Relaxed structures from a DFT study of the hcp Ru(0001) / 7.3 N atoms per nm² / CsCl-type NiAl(110) junction

They can include metastable forms and reference structures, such as a clean host or a free molecule. Learned potentials proposed many of the starting structures, and made any amorphous part.

The stack (Al34N6Ni34Ru65), relaxed in r2SCAN under constraints:
139
Lattice="7.0849 0 0 2.4468 11.5407 0 0 0 33" pbc="T T F"
Ru 3.029 0.592 6.5
Ru 0.493 1.479 6.5
Ru 5.041 2.367 6.5
Ru 2.504 3.255 6.5
Ru 7.052 4.143 6.5
Ru 4.515 5.03 6.5
Ru 1.979 5.918 6.5
Ru 6.527 6.806 6.5
Ru 3.99 7.694 6.5
Ru 8.538 8.581 6.5
Ru 6.001 9.469 6.5
Ru 3.465 10.357 6.5
Ru 8.013 11.245 6.5
Ru 0.003 0 8.635
Ru 4.551 0.888 8.635
Ru 2.014 1.776 8.635
Ru 6.562 2.663 8.635
Ru 4.026 3.551 8.635
Ru 1.489 4.439 8.635
Ru 6.037 5.327 8.635
Ru 3.5 6.214 8.635
Ru 8.048 7.102 8.635
Ru 5.512 7.99 8.635
Ru 2.975 8.878 8.635
Ru 7.523 9.765 8.635
Ru 4.986 10.653 8.635
Ru 1.98 5.906 10.737
Ru 3.992 7.688 10.748
Ru 3.026 0.601 10.76
Ru 0.487 1.485 10.785
Ru 5.038 2.364 10.792
Ru 2.496 3.254 10.787
Ru 7.056 4.136 10.785
Ru 4.515 5.025 10.772
Ru 6.522 6.8 10.775
Ru 8.526 8.586 10.767
Ru 6.008 9.479 10.754
Ru 3.456 10.37 10.755
Ru 8.019 11.257 10.755
Ru 2.974 8.888 12.835
Ru 4.964 10.662 12.84
Ru 4.534 0.889 12.932
Ru 4.015 3.55 12.895
Ru 6.024 5.307 12.916
Ru 3.515 6.186 12.899
Ru 8.052 7.089 12.873
Ru 5.528 8.01 12.889
Ru 7.525 9.784 12.915
Ru 2 1.79 12.976
Ru 6.549 2.669 12.955
Ru 1.484 4.43 12.95
Ru 2.451 11.537 12.956
Ru 6.539 6.82 14.945
Ru 4.002 7.665 14.91
Ru 3.028 0.636 15.043
Ru 1.979 5.947 14.988
Ru 8.512 8.514 14.963
Ru 6.034 9.487 15.02
Ru 0.439 1.502 15.096
Ru 5.072 2.269 15.075
Ru 2.388 3.236 15.108
Ru 4.515 5.099 15.063
Ru 3.412 10.311 15.078
Ru 8.026 11.277 15.068
Ru 7.05 4.179 15.162
N 3.964 3.477 16.206
N 4.988 10.701 16.225
N 2.935 8.63 16.306
Al 6.583 8.3 17.038
Ni 5.9 5.774 17.172
Al 8.784 9.944 17.185
Al 1.329 0.317 17.345
Ni 5.982 1.055 17.328
Al 8.185 5.27 17.283
Ni 6.416 11.06 17.332
Ni 3.498 2.073 17.408
Ni 1.013 2.747 17.385
Al 5.767 3.462 17.355
Al 3.617 7.125 17.38
Ni 3.414 4.715 17.498
N 5.386 7.38 18.136
N 7.883 8.638 18.342
N 3.092 10.324 18.403
Al 4.53 0.696 19.356
Al 2.244 3.778 19.382
Ni 7.008 4.693 19.402
Al 4.694 5.536 19.427
Ni 2.35 6.234 19.382
Al 7.012 7.19 19.384
Ni 2.172 1.388 19.484
Al 6.939 2.241 19.452
Ni 4.609 3.127 19.505
Al 2.318 8.833 19.493
Al 4.658 10.443 19.476
Ni 6.96 9.813 19.605
Ni 4.568 8.018 19.732
Ni 9.279 11.457 19.655
Al 8.182 5.512 21.439
Ni 5.853 11.307 21.447
Al 1.062 0.578 21.527
Ni 5.766 1.396 21.47
Al 3.416 2.219 21.481
Ni 1.071 3.065 21.472
Al 5.812 3.878 21.48
Ni 3.439 4.668 21.466
Ni 5.85 6.338 21.477
Al 3.419 7.105 21.529
Ni 8.178 7.972 21.505
Al 5.855 8.825 21.541
Ni 3.483 9.581 21.547
Al 8.205 10.466 21.549
Al 4.601 0.553 23.509
Ni 2.246 1.378 23.509
Al 6.975 2.202 23.509
Ni 4.619 3.026 23.509
Al 2.264 3.851 23.509
Ni 6.993 4.675 23.509
Al 4.638 5.499 23.509
Ni 2.282 6.324 23.509
Al 7.011 7.148 23.509
Ni 4.656 7.972 23.509
Al 2.3 8.797 23.509
Ni 7.03 9.621 23.509
Al 4.674 10.445 23.509
Ni 9.403 11.27 23.509
Al 1.059 0.553 25.526
Ni 5.788 1.378 25.526
Al 3.432 2.202 25.526
Ni 1.077 3.026 25.526
Al 5.806 3.851 25.526
Ni 3.451 4.675 25.526
Al 8.18 5.499 25.526
Ni 5.824 6.324 25.526
Al 3.469 7.148 25.526
Ni 8.198 7.972 25.526
Al 5.843 8.797 25.526
Ni 3.487 9.621 25.526
Al 8.217 10.445 25.526
Ni 5.861 11.27 25.526

The stack (Al34N6Ni34Ru65), relaxed in r2SCAN under constraints:
139
Lattice="7.0849 0 0 2.4468 11.5407 0 0 0 33" pbc="T T F"
Ru 3.029 0.592 6.5
Ru 0.493 1.479 6.5
Ru 5.041 2.367 6.5
Ru 2.504 3.255 6.5
Ru 7.052 4.143 6.5
Ru 4.515 5.03 6.5
Ru 1.979 5.918 6.5
Ru 6.527 6.806 6.5
Ru 3.99 7.694 6.5
Ru 8.538 8.581 6.5
Ru 6.001 9.469 6.5
Ru 3.465 10.357 6.5
Ru 8.013 11.245 6.5
Ru 0.003 0 8.635
Ru 4.551 0.888 8.635
Ru 2.014 1.776 8.635
Ru 6.562 2.663 8.635
Ru 4.026 3.551 8.635
Ru 1.489 4.439 8.635
Ru 6.037 5.327 8.635
Ru 3.5 6.214 8.635
Ru 8.048 7.102 8.635
Ru 5.512 7.99 8.635
Ru 2.975 8.878 8.635
Ru 7.523 9.765 8.635
Ru 4.986 10.653 8.635
Ru 3.461 10.357 10.739
Ru 8.014 11.25 10.74
Ru 3.034 0.598 10.766
Ru 0.485 1.489 10.759
Ru 5.041 2.371 10.755
Ru 2.504 3.256 10.785
Ru 7.052 4.141 10.775
Ru 4.517 5.022 10.793
Ru 1.985 5.903 10.766
Ru 6.523 6.806 10.784
Ru 3.997 7.688 10.753
Ru 8.532 8.58 10.76
Ru 6.009 9.472 10.765
Ru 0.002 0.003 12.896
Ru 4.542 0.89 12.903
Ru 1.995 1.777 12.901
Ru 6.557 2.676 12.945
Ru 4.009 3.55 12.949
Ru 1.489 4.427 12.947
Ru 6.042 5.326 12.918
Ru 3.521 6.205 12.916
Ru 8.057 7.078 12.886
Ru 5.533 7.995 12.925
Ru 2.981 8.868 12.86
Ru 7.517 9.777 12.913
Ru 4.972 10.66 12.861
Ru 8.479 8.511 14.939
Ru 3.064 0.621 15.033
Ru 5.029 2.372 15.03
Ru 2.018 5.891 15.03
Ru 6.55 6.823 15.025
Ru 4.036 7.641 14.989
Ru 3.442 10.283 15.007
Ru 7.964 11.27 15.039
Ru 0.416 1.532 15.08
Ru 2.516 3.326 15.113
Ru 7.008 4.18 15.066
Ru 4.514 5.039 15.06
Ru 6.044 9.478 15.069
N 4.965 10.704 16.25
N 2.013 1.834 16.308
N 2.859 8.669 16.256
N 6.958 0.043 16.367
Al 7.965 5.389 17.228
Al 5.589 3.626 17.273
Ni 3.258 4.681 17.319
Ni 5.576 6.089 17.331
Al 3.345 7.052 17.34
Al 6.354 8.322 17.266
Al 8.75 9.869 17.271
Ni 5.811 1.185 17.419
Ni 3.479 2.052 17.441
Ni 0.982 2.934 17.443
Ni 6.392 10.891 17.407
Al 1.378 0.163 17.524
N 7.959 8.454 18.32
N 3.114 10.134 18.472
Ni 7.021 4.547 19.325
Al 4.549 0.474 19.414
Al 6.984 2.112 19.438
Al 2.315 3.653 19.358
Al 4.646 5.262 19.395
Ni 2.36 6.104 19.431
Al 7.114 7 19.398
Ni 4.733 7.655 19.401
Ni 2.198 1.228 19.537
Ni 4.669 2.858 19.472
Al 2.396 8.637 19.497
Al 4.72 10.179 19.468
Ni 6.993 9.585 19.573
Ni 9.33 11.309 19.695
Ni 3.485 4.483 21.446
Al 1.143 5.317 21.433
Ni 5.889 6.131 21.426
Ni 5.877 11.063 21.449
Al 1.117 0.394 21.536
Ni 5.826 1.215 21.481
Al 3.479 2.027 21.484
Ni 1.145 2.875 21.478
Al 5.861 3.685 21.45
Al 3.532 6.945 21.457
Ni 8.27 7.777 21.492
Al 5.872 8.576 21.473
Al 8.234 10.265 21.539
Ni 3.526 9.417 21.553
Al 4.655 0.359 23.491
Ni 2.299 1.184 23.491
Al 7.028 2.008 23.491
Ni 4.673 2.832 23.491
Al 2.317 3.657 23.491
Ni 7.047 4.481 23.491
Al 4.691 5.305 23.491
Ni 2.336 6.13 23.491
Al 7.065 6.954 23.491
Ni 4.709 7.778 23.491
Al 2.354 8.603 23.491
Ni 7.083 9.427 23.491
Al 4.728 10.251 23.491
Ni 2.372 11.076 23.491
Al 1.112 0.359 25.508
Ni 5.842 1.184 25.508
Al 3.486 2.008 25.508
Ni 1.13 2.832 25.508
Al 5.86 3.657 25.508
Ni 3.504 4.481 25.508
Al 1.149 5.305 25.508
Ni 5.878 6.13 25.508
Al 3.522 6.954 25.508
Ni 8.252 7.778 25.508
Al 5.896 8.603 25.508
Ni 3.541 9.427 25.508
Al 8.27 10.251 25.508
Ni 5.915 11.076 25.508

The stack (Al34N6Ni34Ru65), relaxed in r2SCAN under constraints:
139
Lattice="7.0849 0 0 2.4468 11.5407 0 0 0 33" pbc="T T F"
Ru 3.029 0.592 6.5
Ru 0.493 1.479 6.5
Ru 5.041 2.367 6.5
Ru 2.504 3.255 6.5
Ru 7.052 4.143 6.5
Ru 4.515 5.03 6.5
Ru 1.979 5.918 6.5
Ru 6.527 6.806 6.5
Ru 3.99 7.694 6.5
Ru 8.538 8.581 6.5
Ru 6.001 9.469 6.5
Ru 3.465 10.357 6.5
Ru 8.013 11.245 6.5
Ru 0.003 0 8.635
Ru 4.551 0.888 8.635
Ru 2.014 1.776 8.635
Ru 6.562 2.663 8.635
Ru 4.026 3.551 8.635
Ru 1.489 4.439 8.635
Ru 6.037 5.327 8.635
Ru 3.5 6.214 8.635
Ru 8.048 7.102 8.635
Ru 5.512 7.99 8.635
Ru 2.975 8.878 8.635
Ru 7.523 9.765 8.635
Ru 4.986 10.653 8.635
Ru 1.984 5.913 10.739
Ru 6.003 9.47 10.744
Ru 3.017 0.589 10.768
Ru 0.483 1.481 10.795
Ru 5.031 2.372 10.779
Ru 2.498 3.259 10.779
Ru 7.045 4.142 10.755
Ru 4.517 5.037 10.788
Ru 6.517 6.803 10.781
Ru 4.005 7.69 10.762
Ru 8.537 8.581 10.758
Ru 3.46 10.364 10.763
Ru 8.011 11.255 10.773
Ru 8.055 7.086 12.847
Ru 4.526 0.91 12.909
Ru 1.996 1.791 12.941
Ru 6.522 2.665 12.917
Ru 4.005 3.561 12.889
Ru 1.475 4.429 12.913
Ru 3.522 6.221 12.944
Ru 5.532 7.986 12.925
Ru 2.984 8.882 12.856
Ru 7.53 9.774 12.889
Ru 4.961 10.652 12.893
Ru 2.446 11.537 12.934
Ru 6.034 5.338 12.968
Ru 2.999 0.53 14.978
Ru 0.451 1.509 15.049
Ru 2.034 5.844 15
Ru 8.526 8.552 14.956
Ru 6.042 9.556 14.992
Ru 3.467 10.354 15.037
Ru 7.955 11.284 15.045
Ru 5.051 2.292 15.055
Ru 2.369 3.219 15.065
Ru 7.056 4.098 15.054
Ru 4.527 5.093 15.097
Ru 6.514 6.795 15.094
Ru 4.092 7.67 15.067
N 3.899 3.473 16.24
N 8.157 7.032 16.233
N 2.941 8.83 16.257
Al 8.519 9.961 17.121
Ni 6.341 11.127 17.126
Al 1.008 0.349 17.21
Ni 5.81 1.288 17.329
Ni 0.796 2.978 17.334
Al 5.568 3.82 17.325
Al 7.761 5.482 17.295
Ni 5.246 6.356 17.349
Al 2.953 7.206 17.336
Al 5.917 8.66 17.314
Ni 3.28 2.109 17.363
Ni 3.078 4.741 17.431
N 2.6 0.499 18.22
N 7.623 8.727 18.3
N 2.777 10.447 18.356
Al 4.248 0.753 19.331
Ni 6.684 4.854 19.342
Al 4.393 10.527 19.348
Al 6.647 2.381 19.394
Al 1.945 3.962 19.386
Al 4.347 5.588 19.425
Ni 2.061 6.36 19.436
Al 6.8 7.277 19.357
Ni 4.423 7.994 19.384
Ni 4.334 3.194 19.471
Al 2.069 8.941 19.455
Ni 6.514 0.02 19.613
Ni 1.863 1.635 19.581
Ni 6.684 9.852 19.566
Ni 5.466 1.514 21.423
Ni 0.79 3.156 21.439
Al 5.525 3.993 21.441
Al 7.891 5.623 21.432
Ni 5.558 6.467 21.431
Al 3.194 7.269 21.44
Al 5.532 8.905 21.448
Ni 5.551 11.37 21.42
Al 0.754 0.689 21.495
Al 3.145 2.34 21.478
Ni 3.157 4.803 21.451
Ni 7.925 8.081 21.48
Ni 3.19 9.745 21.484
Al 7.902 10.575 21.511
Al 4.308 0.678 23.468
Ni 1.952 1.503 23.468
Al 6.682 2.327 23.468
Ni 4.326 3.151 23.468
Al 1.97 3.976 23.468
Ni 6.7 4.8 23.468
Al 4.344 5.624 23.468
Ni 1.989 6.449 23.468
Al 6.718 7.273 23.468
Ni 4.363 8.097 23.468
Al 2.007 8.922 23.468
Ni 6.736 9.746 23.468
Al 4.381 10.57 23.468
Ni 9.11 11.395 23.468
Al 0.765 0.678 25.485
Ni 5.495 1.503 25.485
Al 3.139 2.327 25.485
Ni 0.784 3.151 25.485
Al 5.513 3.976 25.485
Ni 3.157 4.8 25.485
Al 7.887 5.624 25.485
Ni 5.531 6.449 25.485
Al 3.176 7.273 25.485
Ni 7.905 8.097 25.485
Al 5.549 8.922 25.485
Ni 3.194 9.746 25.485
Al 7.923 10.57 25.485
Ni 5.568 11.395 25.485

The stack (Al34N6Ni34Ru65), relaxed in r2SCAN under constraints:
139
Lattice="7.0849 0 0 2.4468 11.5407 0 0 0 33" pbc="T T F"
Ru 3.029 0.592 6.5
Ru 0.493 1.479 6.5
Ru 5.041 2.367 6.5
Ru 2.504 3.255 6.5
Ru 7.052 4.143 6.5
Ru 4.515 5.03 6.5
Ru 1.979 5.918 6.5
Ru 6.527 6.806 6.5
Ru 3.99 7.694 6.5
Ru 8.538 8.581 6.5
Ru 6.001 9.469 6.5
Ru 3.465 10.357 6.5
Ru 8.013 11.245 6.5
Ru 0.003 0 8.635
Ru 4.551 0.888 8.635
Ru 2.014 1.776 8.635
Ru 6.562 2.663 8.635
Ru 4.026 3.551 8.635
Ru 1.489 4.439 8.635
Ru 6.037 5.327 8.635
Ru 3.5 6.214 8.635
Ru 8.048 7.102 8.635
Ru 5.512 7.99 8.635
Ru 2.975 8.878 8.635
Ru 7.523 9.765 8.635
Ru 4.986 10.653 8.635
Ru 1.974 5.921 10.748
Ru 6.003 9.478 10.748
Ru 3.021 0.592 10.776
Ru 0.494 1.473 10.763
Ru 5.035 2.371 10.773
Ru 2.503 3.263 10.775
Ru 7.041 4.146 10.755
Ru 4.515 5.038 10.781
Ru 6.519 6.818 10.777
Ru 3.995 7.698 10.762
Ru 8.53 8.589 10.77
Ru 3.458 10.363 10.778
Ru 8.015 11.247 10.765
Ru 4.531 0.9 12.879
Ru 2.019 1.792 12.91
Ru 6.548 2.651 12.883
Ru 4.021 3.547 12.912
Ru 1.474 4.442 12.891
Ru 6.034 5.349 12.933
Ru 3.484 6.207 12.905
Ru 8.037 7.112 12.885
Ru 5.508 7.995 12.93
Ru 2.964 8.889 12.877
Ru 7.527 9.77 12.926
Ru 4.961 10.674 12.912
Ru 2.455 11.53 12.962
Ru 3.041 0.628 14.985
Ru 0.512 1.474 14.993
Ru 5.048 2.35 14.994
Ru 7.021 4.076 15
Ru 4.504 5.044 14.991
Ru 2.012 5.863 14.997
Ru 4.035 7.609 15.035
Ru 8.494 8.596 15.043
Ru 5.991 9.537 15.009
Ru 7.969 11.307 15.031
Ru 2.496 3.261 15.095
Ru 6.449 6.795 15.102
Ru 3.474 10.354 15.111
N 8.049 7.015 16.274
N 2.994 8.794 16.256
N 1.124 3.744 16.617
Ni 5.217 10.936 17.103
Al 7.033 0.182 17.173
Ni 6.782 2.668 17.228
Al 4.594 3.606 17.223
Al 7.417 9.948 17.166
Ni 4.679 1.12 17.26
Ni 2.121 1.991 17.278
Ni 2.538 4.719 17.34
Al 7.161 5.499 17.272
Ni 4.72 6.135 17.301
Al 5.102 8.528 17.26
Al 2.546 7.227 17.35
N 1.584 0.364 18.181
N 6.758 8.536 18.301
N 8.921 10.24 18.293
Ni 5.962 4.657 19.229
Al 3.296 0.578 19.26
Al 5.73 2.193 19.338
Al 1.152 3.803 19.291
Al 6.001 7.093 19.329
Al 3.47 10.35 19.271
Ni 3.435 3.005 19.389
Al 3.619 5.427 19.377
Ni 8.396 6.2 19.406
Ni 3.622 7.842 19.427
Al 8.307 8.748 19.389
Ni 5.77 9.69 19.52
Ni 0.955 1.482 19.558
Ni 8.029 11.376 19.563
Al 6.963 0.501 21.444
Ni 4.589 1.331 21.368
Al 2.288 2.16 21.429
Ni 7.024 2.99 21.369
Al 4.696 3.807 21.368
Ni 2.351 4.615 21.393
Al 7.082 5.437 21.37
Ni 4.753 6.284 21.386
Al 2.377 7.078 21.416
Ni 7.108 7.891 21.445
Al 4.714 8.728 21.436
Ni 2.355 9.554 21.433
Ni 4.688 11.191 21.372
Al 7.051 10.38 21.466
Al 3.481 0.479 23.42
Ni 1.126 1.303 23.42
Al 5.855 2.127 23.42
Ni 3.499 2.952 23.42
Al 1.144 3.776 23.42
Ni 5.873 4.6 23.42
Al 3.518 5.425 23.42
Ni 8.247 6.249 23.42
Al 5.891 7.073 23.42
Ni 3.536 7.898 23.42
Al 8.265 8.722 23.42
Ni 5.91 9.546 23.42
Al 3.554 10.371 23.42
Ni 8.283 11.195 23.42
Al 7.024 0.479 25.438
Ni 4.668 1.303 25.438
Al 2.312 2.127 25.438
Ni 7.042 2.952 25.438
Al 4.686 3.776 25.438
Ni 2.331 4.6 25.438
Al 7.06 5.425 25.438
Ni 4.704 6.249 25.438
Al 2.349 7.073 25.438
Ni 7.078 7.898 25.438
Al 4.723 8.722 25.438
Ni 2.367 9.546 25.438
Al 7.097 10.371 25.438
Ni 4.741 11.195 25.438

The stack (Al34N6Ni34Ru65), relaxed in r2SCAN under constraints:
139
Lattice="7.0849 0 0 2.4468 11.5407 0 0 0 33" pbc="T T F"
Ru 3.029 0.592 6.5
Ru 0.493 1.479 6.5
Ru 5.041 2.367 6.5
Ru 2.504 3.255 6.5
Ru 7.052 4.143 6.5
Ru 4.515 5.03 6.5
Ru 1.979 5.918 6.5
Ru 6.527 6.806 6.5
Ru 3.99 7.694 6.5
Ru 8.538 8.581 6.5
Ru 6.001 9.469 6.5
Ru 3.465 10.357 6.5
Ru 8.013 11.245 6.5
Ru 0.003 0 8.635
Ru 4.551 0.888 8.635
Ru 2.014 1.776 8.635
Ru 6.562 2.663 8.635
Ru 4.026 3.551 8.635
Ru 1.489 4.439 8.635
Ru 6.037 5.327 8.635
Ru 3.5 6.214 8.635
Ru 8.048 7.102 8.635
Ru 5.512 7.99 8.635
Ru 2.975 8.878 8.635
Ru 7.523 9.765 8.635
Ru 4.986 10.653 8.635
Ru 4.002 7.69 10.747
Ru 8.532 8.583 10.749
Ru 6.004 9.473 10.742
Ru 8.012 11.249 10.74
Ru 3.026 0.596 10.77
Ru 0.482 1.486 10.766
Ru 5.03 2.372 10.772
Ru 2.502 3.253 10.797
Ru 7.046 4.136 10.77
Ru 4.517 5.029 10.794
Ru 1.985 5.907 10.752
Ru 6.516 6.806 10.777
Ru 3.458 10.358 10.755
Ru 8.052 7.087 12.837
Ru 4.964 10.663 12.848
Ru 7.077 0.001 12.885
Ru 4.529 0.893 12.923
Ru 6.548 2.663 12.935
Ru 4.012 3.555 12.93
Ru 1.481 4.436 12.92
Ru 6.046 5.329 12.94
Ru 3.513 6.212 12.922
Ru 5.533 7.997 12.93
Ru 2.972 8.869 12.872
Ru 7.509 9.771 12.923
Ru 1.988 1.778 12.952
Ru 3.044 0.696 15.042
Ru 2.069 5.805 15.022
Ru 6.475 6.781 15.042
Ru 4.051 7.652 15.019
Ru 8.504 8.523 14.981
Ru 3.433 10.301 15.005
Ru 7.942 11.263 15.029
Ru 0.473 1.587 15.085
Ru 4.964 2.373 15.057
Ru 2.478 3.235 15.11
Ru 7.071 4.104 15.061
Ru 4.533 5.054 15.066
Ru 6.021 9.511 15.077
N 8.072 6.977 16.174
N 4.946 10.785 16.231
N 6.957 0.109 16.287
N 2.912 8.74 16.289
Al 5.576 3.72 17.245
Al 8.719 9.948 17.235
Ni 3.415 2.094 17.3
Ni 0.995 2.94 17.319
Ni 3.196 4.655 17.308
Al 7.928 5.427 17.311
Al 6.187 8.48 17.347
Ni 5.803 1.257 17.367
Ni 5.42 6.206 17.359
Al 3.233 7.12 17.383
Ni 6.369 11.044 17.369
Al 1.359 0.327 17.467
N 7.843 8.63 18.337
N 3.042 10.288 18.455
Al 2.192 3.778 19.332
Ni 6.901 4.701 19.344
Al 4.473 0.626 19.385
Al 6.898 2.257 19.38
Ni 4.546 3.007 19.407
Al 4.536 5.392 19.408
Ni 2.261 6.224 19.449
Al 7.032 7.146 19.412
Ni 4.646 7.791 19.41
Ni 2.133 1.391 19.48
Al 2.3 8.781 19.497
Al 4.624 10.321 19.465
Ni 6.895 9.751 19.587
Ni 9.242 11.453 19.67
Al 5.744 3.823 21.431
Ni 3.365 4.627 21.443
Al 8.116 5.461 21.439
Ni 5.781 6.28 21.436
Ni 5.776 11.224 21.432
Al 1.021 0.549 21.511
Ni 5.732 1.368 21.455
Al 3.376 2.175 21.46
Ni 1.029 3.02 21.45
Al 3.427 7.092 21.458
Ni 8.166 7.929 21.498
Al 5.77 8.729 21.472
Ni 3.422 9.564 21.544
Al 8.14 10.424 21.532
Al 4.548 0.508 23.482
Ni 2.192 1.332 23.482
Al 6.921 2.156 23.482
Ni 4.566 2.981 23.482
Al 2.21 3.805 23.482
Ni 6.94 4.629 23.482
Al 4.584 5.454 23.482
Ni 2.229 6.278 23.482
Al 6.958 7.102 23.482
Ni 4.602 7.927 23.482
Al 2.247 8.751 23.482
Ni 6.976 9.575 23.482
Al 4.621 10.4 23.482
Ni 9.35 11.224 23.482
Al 1.005 0.508 25.499
Ni 5.735 1.332 25.499
Al 3.379 2.156 25.499
Ni 1.023 2.981 25.499
Al 5.753 3.805 25.499
Ni 3.397 4.629 25.499
Al 8.127 5.454 25.499
Ni 5.771 6.278 25.499
Al 3.416 7.102 25.499
Ni 8.145 7.927 25.499
Al 5.789 8.751 25.499
Ni 3.434 9.575 25.499
Al 8.163 10.4 25.499
Ni 5.808 11.224 25.499

The stack (Al34N6Ni34Ru65), relaxed in r2SCAN under constraints:
139
Lattice="7.0849 0 0 2.4468 11.5407 0 0 0 33" pbc="T T F"
Ru 3.029 0.592 6.5
Ru 0.493 1.479 6.5
Ru 5.041 2.367 6.5
Ru 2.504 3.255 6.5
Ru 7.052 4.143 6.5
Ru 4.515 5.03 6.5
Ru 1.979 5.918 6.5
Ru 6.527 6.806 6.5
Ru 3.99 7.694 6.5
Ru 8.538 8.581 6.5
Ru 6.001 9.469 6.5
Ru 3.465 10.357 6.5
Ru 8.013 11.245 6.5
Ru 0.003 0 8.635
Ru 4.551 0.888 8.635
Ru 2.014 1.776 8.635
Ru 6.562 2.663 8.635
Ru 4.026 3.551 8.635
Ru 1.489 4.439 8.635
Ru 6.037 5.327 8.635
Ru 3.5 6.214 8.635
Ru 8.048 7.102 8.635
Ru 5.512 7.99 8.635
Ru 2.975 8.878 8.635
Ru 7.523 9.765 8.635
Ru 4.986 10.653 8.635
Ru 3.026 0.595 10.744
Ru 0.493 1.486 10.741
Ru 2.502 3.271 10.735
Ru 6.001 9.456 10.749
Ru 8.018 11.234 10.739
Ru 5.039 2.375 10.755
Ru 7.059 4.162 10.769
Ru 4.513 5.045 10.773
Ru 1.972 5.923 10.78
Ru 6.513 6.805 10.808
Ru 3.984 7.682 10.777
Ru 8.527 8.584 10.799
Ru 3.454 10.352 10.772
Ru 4.568 0.863 12.84
Ru 6.564 2.69 12.835
Ru 4.988 10.634 12.834
Ru 2.022 1.791 12.887
Ru 4.013 3.562 12.881
Ru 1.476 4.449 12.947
Ru 8.026 7.116 12.935
Ru 2.963 8.881 12.914
Ru 7.499 9.766 12.944
Ru 2.445 11.525 12.913
Ru 6.018 5.32 12.976
Ru 3.49 6.21 12.975
Ru 5.491 8.009 12.954
Ru 3.031 0.575 14.949
Ru 0.551 1.465 14.965
Ru 5.07 2.323 14.965
Ru 2.481 3.256 15.019
Ru 8.553 8.572 15.049
Ru 3.418 10.353 15.043
Ru 7.11 4.212 15.104
Ru 4.508 5.082 15.122
Ru 1.93 5.991 15.09
Ru 6.498 6.801 15.051
Ru 3.944 7.679 15.053
Ru 6.007 9.431 15.125
Ru 8.069 11.162 15.05
N 6.656 2.622 16.15
N 3.997 3.49 16.225
N 4.566 0.74 16.257
N 4.925 10.662 16.338
Al 1.668 0.724 17.093
Al 4.671 6.694 17.299
Ni 2.324 7.534 17.327
Al 7.045 8.262 17.278
Al 2.173 10.11 17.337
Al 2.176 4.921 17.398
Ni 7.018 5.836 17.402
Ni 4.636 9.151 17.451
Ni 6.901 10.697 17.501
Al 4.369 1.988 17.602
Ni 6.971 3.44 17.688
Ni 4.612 4.357 17.748
N 0.334 0.213 18.279
N 2.603 1.832 18.297
Al 5.827 0.132 19.362
Al 0.955 1.789 19.367
Ni 3.411 5.836 19.422
Al 8.177 6.723 19.396
Ni 5.816 7.495 19.379
Al 3.439 8.276 19.404
Ni 8.164 9.151 19.382
Al 3.25 3.341 19.503
Al 5.85 5.087 19.53
Al 5.845 9.896 19.5
Ni 3.511 0.734 19.63
Ni 5.634 2.632 19.573
Ni 1.038 4.325 19.606
Ni 3.572 10.642 19.635
Al 2.185 0.104 21.541
Ni 6.916 0.967 21.485
Al 4.545 1.768 21.539
Ni 2.131 2.592 21.52
Al 6.909 3.43 21.525
Ni 4.554 4.231 21.508
Al 2.234 5.08 21.521
Ni 6.977 5.918 21.514
Al 4.601 6.705 21.465
Ni 2.244 7.523 21.455
Al 6.972 8.356 21.469
Ni 4.578 9.16 21.495
Al 2.235 9.987 21.498
Ni 7.027 10.843 21.478
Al 5.711 0.127 23.513
Ni 3.355 0.952 23.513
Al 1 1.776 23.513
Ni 5.729 2.6 23.513
Al 3.374 3.425 23.513
Ni 1.018 4.249 23.513
Al 5.747 5.073 23.513
Ni 3.392 5.898 23.513
Al 8.121 6.722 23.513
Ni 5.766 7.546 23.513
Al 3.41 8.371 23.513
Ni 8.14 9.195 23.513
Al 5.784 10.019 23.513
Ni 3.428 10.844 23.513
Al 2.169 0.127 25.531
Ni 6.898 0.952 25.531
Al 4.542 1.776 25.531
Ni 2.187 2.6 25.531
Al 6.916 3.425 25.531
Ni 4.561 4.249 25.531
Al 2.205 5.073 25.531
Ni 6.934 5.898 25.531
Al 4.579 6.722 25.531
Ni 2.223 7.546 25.531
Al 6.953 8.371 25.531
Ni 4.597 9.195 25.531
Al 2.242 10.019 25.531
Ni 6.971 10.844 25.531
